Relaxed surfaces of HfZr3O (R-3)

Miller indices refer to the conventional cell with roughly a = 11.2 Å, c = 15.5 Å. A slab's termination, or an adsorbate's site, needn't be the most stable one. Unless it was free, the lattice is the bulk crystal's, which may come from another functional.

A (4-2-23) slab (24 Hf, 24 O and 72 Zr atoms), relaxed in r2SCAN with the first 61 atoms held:
120
Lattice="12.201 0 0 5.2041 18.8119 0 0 0 24.8912" pbc="T T F"
O 10.066 3.914 6.521
Zr 11.932 3.328 7.202
O 0.911 1.412 7.323
O 3.498 10.84 7.345
O 9.604 10.804 7.337
Zr 9.363 15.993 7.339
Hf 5.033 0.323 7.398
Zr 11.179 0.267 7.442
Hf 5.876 3.425 7.446
Zr 6.715 6.555 7.41
Zr 7.658 9.659 7.395
Zr 13.787 9.657 7.398
Zr 8.538 12.804 7.397
Zr 14.642 12.827 7.428
Zr 15.476 15.962 7.365
Hf 12.858 6.524 7.464
Zr 2.895 2.513 7.743
Hf 8.999 2.567 7.683
Zr 9.868 5.618 7.709
Zr 3.742 5.717 7.725
Zr 10.772 8.958 7.732
Zr 12.464 15.115 7.725
Zr 4.618 8.907 7.754
Zr 11.604 11.932 7.786
Zr 5.496 11.966 7.836
Hf 6.394 15.104 7.842
Zr 7.238 18.313 7.783
Hf 13.31 18.253 7.787
O 9.165 17.733 8.736
O 15.254 17.722 8.742
O 12.649 8.326 8.756
Hf 6.791 1.519 9.731
Zr 3.258 10.941 9.734
Zr 9.395 10.952 9.735
Zr 11.097 17.145 9.714
Hf 5.016 17.153 9.732
Zr 0.652 1.502 9.751
Zr 7.672 4.614 9.788
Zr 1.53 4.652 9.762
Zr 2.382 7.739 9.751
Zr 8.496 7.768 9.77
Hf 4.172 14.035 9.765
Zr 10.252 14.051 9.792
O 3.498 5.783 9.959
O 9.599 5.783 9.959
O 12.201 15.189 9.959
Zr 10.702 3.798 10.149
Zr 11.526 6.951 10.131
Zr 14.15 16.326 10.126
Zr 3.739 0.625 10.184
Zr 9.803 0.613 10.184
Zr 4.615 3.826 10.168
Zr 5.467 6.913 10.156
Hf 12.407 10.046 10.188
Zr 6.345 10.063 10.167
Hf 7.185 13.225 10.187
Zr 13.305 13.232 10.204
Hf 8.029 16.342 10.153
O 6.549 3.251 11.196
O 9.151 12.657 11.196
O 15.251 12.657 11.196
Zr 2.386 2.697 12.23
Zr 8.461 2.676 12.249
Zr 3.289 5.919 12.202
Zr 9.391 5.884 12.207
Zr 4.992 12.069 12.177
Hf 11.122 12.077 12.164
Zr 11.985 15.207 12.233
Hf 5.889 15.294 12.2
Zr 6.779 18.363 12.249
Zr 4.137 9.001 12.272
Hf 10.267 8.978 12.261
Zr 12.843 18.38 12.257
O 3.492 0.733 12.439
O 6.086 10.133 12.437
O 9.586 0.728 12.47
Zr 5.429 1.863 12.626
Zr 8.058 11.256 12.643
Zr 15.91 17.594 12.646
Zr 11.559 1.864 12.724
Hf 6.326 4.993 12.683
Zr 12.47 5 12.679
Zr 7.176 8.174 12.66
Hf 13.259 8.18 12.676
Hf 14.131 11.323 12.724
Zr 8.899 14.39 12.653
Zr 15.087 14.367 12.698
Zr 9.795 17.548 12.653
O 9.144 7.586 13.647
O 5.649 17.001 13.635
O 3.027 7.615 13.65
Hf 4.065 3.989 14.528
Hf 4.96 7.042 14.606
Zr 11.067 7.008 14.636
Zr 6.682 13.382 14.555
Zr 3.205 0.832 14.668
Zr 9.353 0.881 14.725
Zr 5.835 10.208 14.669
Hf 11.943 10.214 14.669
Zr 7.529 16.373 14.66
Zr 13.684 16.413 14.674
Zr 10.251 3.963 14.842
Zr 12.897 13.312 14.798
Zr 1.112 3.123 15.034
Hf 8.043 6.224 14.968
Zr 1.93 6.271 15.003
Zr 8.861 9.323 15.001
Zr 2.835 9.377 15.015
Zr 3.723 12.52 15.007
Zr 4.511 15.692 15
Zr 10.649 15.674 14.983
Hf 5.472 18.774 14.972
Zr 11.535 18.784 14.955
Hf 7.238 3.13 15.13
O 12.213 5.116 15.103
Zr 9.83 12.641 15.129
O 8.674 14.522 15.057
O 14.817 14.509 15.086
O 11.641 11.917 15.761
O 9.029 2.606 15.898

A (4-2-23) slab with F added as an adsorbate (1 F, 24 Hf, 24 O and 72 Zr atoms), relaxed in r2SCAN with the first 61 atoms held:
121
Lattice="12.201 0 0 5.2041 18.8119 0 0 0 24.8912" pbc="T T F"
O 10.066 3.914 6.521
Zr 11.932 3.328 7.202
O 0.911 1.412 7.323
O 3.498 10.84 7.345
O 9.604 10.804 7.337
Zr 9.363 15.993 7.339
Hf 5.033 0.323 7.398
Zr 11.179 0.267 7.442
Hf 5.876 3.425 7.446
Zr 6.715 6.555 7.41
Zr 7.658 9.659 7.395
Zr 13.787 9.657 7.398
Zr 8.538 12.804 7.397
Zr 14.642 12.827 7.428
Zr 15.476 15.962 7.365
Hf 12.858 6.524 7.464
Zr 2.895 2.513 7.743
Hf 8.999 2.567 7.683
Zr 9.868 5.618 7.709
Zr 3.742 5.717 7.725
Zr 10.772 8.958 7.732
Zr 12.464 15.115 7.725
Zr 4.618 8.907 7.754
Zr 11.604 11.932 7.786
Zr 5.496 11.966 7.836
Hf 6.394 15.104 7.842
Zr 7.238 18.313 7.783
Hf 13.31 18.253 7.787
O 9.165 17.733 8.736
O 15.254 17.722 8.742
O 12.649 8.326 8.756
Hf 6.791 1.519 9.731
Zr 3.258 10.941 9.734
Zr 9.395 10.952 9.735
Zr 11.097 17.145 9.714
Hf 5.016 17.153 9.732
Zr 0.652 1.502 9.751
Zr 7.672 4.614 9.788
Zr 1.53 4.652 9.762
Zr 2.382 7.739 9.751
Zr 8.496 7.768 9.77
Hf 4.172 14.035 9.765
Zr 10.252 14.051 9.792
O 3.498 5.783 9.959
O 9.599 5.783 9.959
O 12.201 15.189 9.959
Zr 10.702 3.798 10.149
Zr 11.526 6.951 10.131
Zr 14.15 16.326 10.126
Zr 3.739 0.625 10.184
Zr 9.803 0.613 10.184
Zr 4.615 3.826 10.168
Zr 5.467 6.913 10.156
Hf 12.407 10.046 10.188
Zr 6.345 10.063 10.167
Hf 7.185 13.225 10.187
Zr 13.305 13.232 10.204
Hf 8.029 16.342 10.153
O 6.549 3.251 11.196
O 9.151 12.657 11.196
O 15.251 12.657 11.196
Zr 2.386 2.699 12.23
Zr 8.462 2.676 12.246
Zr 3.284 5.919 12.2
Zr 9.391 5.885 12.206
Zr 4.987 12.065 12.199
Hf 11.123 12.075 12.163
Zr 11.983 15.211 12.229
Hf 5.893 15.306 12.195
Zr 6.783 18.37 12.246
Zr 4.131 8.996 12.271
Hf 10.267 8.977 12.261
Zr 12.844 18.38 12.253
O 3.494 0.733 12.438
O 6.092 10.127 12.435
O 9.584 0.729 12.467
Zr 5.43 1.86 12.627
Zr 8.055 11.253 12.635
Zr 8.901 14.389 12.648
Zr 15.912 17.6 12.645
Zr 11.554 1.867 12.724
Hf 6.325 4.987 12.681
Zr 12.459 4.995 12.676
Zr 7.178 8.169 12.652
Hf 13.244 8.17 12.668
Hf 14.139 11.321 12.746
Zr 15.089 14.379 12.686
Zr 9.796 17.548 12.655
O 5.653 17.011 13.629
O 3.007 7.611 13.651
O 9.135 7.59 13.651
Hf 4.064 3.985 14.523
Zr 6.673 13.41 14.529
Hf 4.959 7.028 14.588
Zr 11.059 7.008 14.639
Zr 5.856 10.183 14.638
Zr 3.208 0.836 14.667
Zr 9.347 0.88 14.722
Hf 11.947 10.207 14.664
Zr 7.532 16.377 14.654
Zr 13.688 16.413 14.661
Zr 10.243 3.963 14.844
Zr 12.879 13.313 14.789
Zr 1.105 3.112 15.029
Zr 1.921 6.25 15.004
Hf 8.035 6.232 14.972
Zr 2.808 9.329 15.013
Zr 8.853 9.333 15.008
Zr 4.526 15.699 15.001
Zr 10.642 15.651 14.984
Hf 5.473 18.78 14.966
Zr 11.533 18.773 14.956
Hf 7.23 3.13 15.131
O 12.203 5.11 15.105
Zr 3.662 12.551 15.055
Zr 9.82 12.623 15.134
O 8.657 14.51 15.055
O 14.835 14.513 15.059
O 11.641 11.911 15.761
O 9.02 2.604 15.897
F 4.082 10.713 16.129

A (4-2-23) slab with F added as an adsorbate (1 F, 24 Hf, 24 O and 72 Zr atoms), relaxed in r2SCAN with the first 62 atoms held:
121
Lattice="12.201 0 0 5.2041 18.8119 0 0 0 24.8912" pbc="T T F"
O 9.037 2.59 6.516
O 11.666 11.9 6.623
Hf 7.248 3.121 7.285
O 12.211 5.103 7.314
Zr 9.848 12.612 7.255
O 8.681 14.51 7.337
O 14.804 14.498 7.334
Zr 1.103 3.107 7.385
Hf 8.046 6.214 7.419
Zr 1.928 6.253 7.401
Zr 8.886 9.337 7.399
Zr 2.849 9.374 7.4
Zr 3.717 12.513 7.416
Zr 4.507 15.672 7.406
Zr 10.647 15.664 7.409
Hf 5.472 18.773 7.431
Zr 11.538 18.776 7.454
Zr 10.254 3.95 7.572
Zr 12.891 13.294 7.63
Zr 3.213 0.82 7.727
Zr 9.37 0.875 7.7
Zr 5.853 10.207 7.728
Hf 11.961 10.203 7.735
Zr 7.531 16.362 7.735
Zr 13.682 16.409 7.727
Hf 4.079 3.977 7.847
Hf 4.963 7.03 7.785
Zr 11.071 6.999 7.772
Zr 6.7 13.364 7.816
O 3.041 7.598 8.748
O 9.152 7.584 8.742
O 5.652 16.986 8.76
Hf 6.306 4.983 9.731
Zr 7.205 8.169 9.714
Hf 13.286 8.162 9.732
Zr 8.906 14.362 9.735
Zr 15.043 14.374 9.734
Zr 5.425 1.888 9.788
Zr 11.568 1.85 9.762
Zr 12.446 5 9.751
Zr 8.049 11.263 9.792
Hf 14.129 11.279 9.765
Zr 9.805 17.547 9.77
Zr 15.919 17.575 9.751
O 3.498 0.72 9.959
O 9.599 0.72 9.959
O 6.101 10.126 9.959
Zr 2.396 2.705 10.149
Zr 4.152 8.989 10.126
Zr 6.776 18.363 10.131
Zr 8.483 2.676 10.168
Zr 3.295 5.889 10.184
Zr 9.359 5.878 10.184
Hf 10.273 8.972 10.153
Zr 4.996 12.083 10.204
Hf 11.116 12.09 10.187
Hf 5.895 15.268 10.188
Zr 11.956 15.251 10.167
Zr 12.834 18.401 10.156
O 6.549 3.251 11.196
O 9.151 12.657 11.196
O 15.251 12.657 11.196
Zr 3.715 0.602 12.195
Zr 9.79 0.615 12.2
Zr 4.625 3.832 12.228
Zr 11.509 6.97 12.236
Zr 6.34 10.028 12.215
Hf 12.386 10.04 12.206
Zr 13.311 13.238 12.209
Hf 7.184 13.253 12.202
Zr 10.745 3.805 12.281
Zr 5.471 6.906 12.262
Hf 8.055 16.333 12.274
Zr 14.161 16.329 12.286
O 12.203 15.182 12.448
O 3.503 5.76 12.454
O 9.607 5.785 12.464
Zr 2.403 7.742 12.645
Zr 10.235 14.058 12.622
Zr 0.653 1.512 12.682
Hf 6.75 1.553 12.701
Zr 7.682 4.606 12.667
Zr 1.519 4.687 12.675
Zr 8.498 7.756 12.661
Zr 3.242 10.947 12.675
Zr 9.371 10.947 12.671
Hf 4.118 14.04 12.698
Zr 11.114 17.148 12.679
Hf 5.061 17.159 12.668
O 12.647 8.325 13.625
O 9.179 17.732 13.669
O 15.281 17.736 13.655
Zr 5.517 11.946 14.53
Zr 4.612 8.899 14.641
Zr 11.609 11.913 14.583
Hf 6.403 15.115 14.558
Zr 7.247 18.305 14.63
Hf 13.31 18.277 14.592
Zr 2.913 2.503 14.657
Hf 9.024 2.574 14.72
Zr 9.888 5.622 14.706
Zr 3.747 5.726 14.688
Zr 10.768 8.96 14.663
Zr 12.454 15.12 14.654
Hf 12.851 6.537 14.925
Hf 5.037 0.314 15.003
Zr 11.187 0.297 14.959
Hf 5.881 3.438 14.966
Zr 6.719 6.57 15.018
Zr 13.772 9.649 14.997
Zr 7.658 9.671 15.012
O 3.479 10.838 15.038
Zr 8.551 12.826 14.999
Zr 14.685 12.791 15.04
Zr 15.514 16.023 15.03
O 0.926 1.422 15.093
O 9.607 10.818 15.062
Zr 9.396 16.007 15.092
Zr 11.951 3.346 15.24
O 10.081 3.922 15.9
F 14.236 14.626 16.117

A (4-2-23) slab with F added as an adsorbate (1 F, 24 Hf, 24 O and 72 Zr atoms), relaxed in r2SCAN with the first 61 atoms held:
121
Lattice="12.201 0 0 5.2041 18.8119 0 0 0 24.8912" pbc="T T F"
O 10.066 3.914 6.521
Zr 11.932 3.328 7.202
O 0.911 1.412 7.323
O 3.498 10.84 7.345
O 9.604 10.804 7.337
Zr 9.363 15.993 7.339
Hf 5.033 0.323 7.398
Zr 11.179 0.267 7.442
Hf 5.876 3.425 7.446
Zr 6.715 6.555 7.41
Zr 7.658 9.659 7.395
Zr 13.787 9.657 7.398
Zr 8.538 12.804 7.397
Zr 14.642 12.827 7.428
Zr 15.476 15.962 7.365
Hf 12.858 6.524 7.464
Zr 2.895 2.513 7.743
Hf 8.999 2.567 7.683
Zr 9.868 5.618 7.709
Zr 3.742 5.717 7.725
Zr 10.772 8.958 7.732
Zr 12.464 15.115 7.725
Zr 4.618 8.907 7.754
Zr 11.604 11.932 7.786
Zr 5.496 11.966 7.836
Hf 6.394 15.104 7.842
Zr 7.238 18.313 7.783
Hf 13.31 18.253 7.787
O 9.165 17.733 8.736
O 15.254 17.722 8.742
O 12.649 8.326 8.756
Hf 6.791 1.519 9.731
Zr 3.258 10.941 9.734
Zr 9.395 10.952 9.735
Zr 11.097 17.145 9.714
Hf 5.016 17.153 9.732
Zr 0.652 1.502 9.751
Zr 7.672 4.614 9.788
Zr 1.53 4.652 9.762
Zr 2.382 7.739 9.751
Zr 8.496 7.768 9.77
Hf 4.172 14.035 9.765
Zr 10.252 14.051 9.792
O 3.498 5.783 9.959
O 9.599 5.783 9.959
O 12.201 15.189 9.959
Zr 10.702 3.798 10.149
Zr 11.526 6.951 10.131
Zr 14.15 16.326 10.126
Zr 3.739 0.625 10.184
Zr 9.803 0.613 10.184
Zr 4.615 3.826 10.168
Zr 5.467 6.913 10.156
Hf 12.407 10.046 10.188
Zr 6.345 10.063 10.167
Hf 7.185 13.225 10.187
Zr 13.305 13.232 10.204
Hf 8.029 16.342 10.153
O 6.549 3.251 11.196
O 9.151 12.657 11.196
O 15.251 12.657 11.196
Zr 8.466 2.675 12.247
Zr 3.29 5.927 12.201
Zr 9.388 5.89 12.203
Zr 4.991 12.068 12.178
Hf 11.121 12.076 12.163
Zr 11.988 15.185 12.235
Hf 5.882 15.292 12.197
Zr 6.777 18.359 12.249
Zr 2.376 2.695 12.253
Zr 4.141 9.005 12.269
Hf 10.266 8.979 12.259
Zr 12.846 18.381 12.261
O 3.498 0.728 12.435
O 6.088 10.134 12.436
O 9.587 0.724 12.468
Zr 5.428 1.861 12.622
Zr 8.059 11.256 12.643
Zr 8.898 14.389 12.647
Zr 15.897 17.583 12.642
Hf 6.328 4.995 12.679
Zr 12.466 5.013 12.674
Zr 7.177 8.177 12.659
Hf 13.262 8.188 12.672
Hf 14.127 11.325 12.723
Zr 15.082 14.364 12.697
Zr 9.815 17.56 12.66
Zr 11.562 1.856 12.752
O 3.029 7.624 13.647
O 9.142 7.587 13.647
O 5.634 17.001 13.638
Hf 4.057 4.01 14.509
Zr 6.68 13.376 14.549
Zr 3.241 0.82 14.627
Hf 4.961 7.042 14.6
Zr 11.07 7.009 14.626
Zr 7.525 16.361 14.641
Zr 9.356 0.879 14.723
Zr 5.842 10.213 14.67
Hf 11.939 10.212 14.667
Zr 13.667 16.401 14.658
Zr 10.232 3.967 14.83
Zr 12.894 13.309 14.801
Hf 8.039 6.222 14.964
Zr 1.94 6.283 15.01
Zr 8.862 9.325 15.001
Zr 2.84 9.387 15.006
Zr 3.72 12.515 15.008
Zr 4.505 15.679 15.007
Zr 10.646 15.684 14.986
Hf 5.448 18.732 14.973
Zr 11.529 18.809 14.953
Hf 7.234 3.127 15.145
Zr 1.048 3.163 15.065
O 12.223 5.124 15.083
Zr 9.828 12.645 15.124
O 8.667 14.525 15.051
O 14.81 14.507 15.089
O 11.634 11.917 15.764
O 9.031 2.599 15.903
F 1.434 1.281 16.119
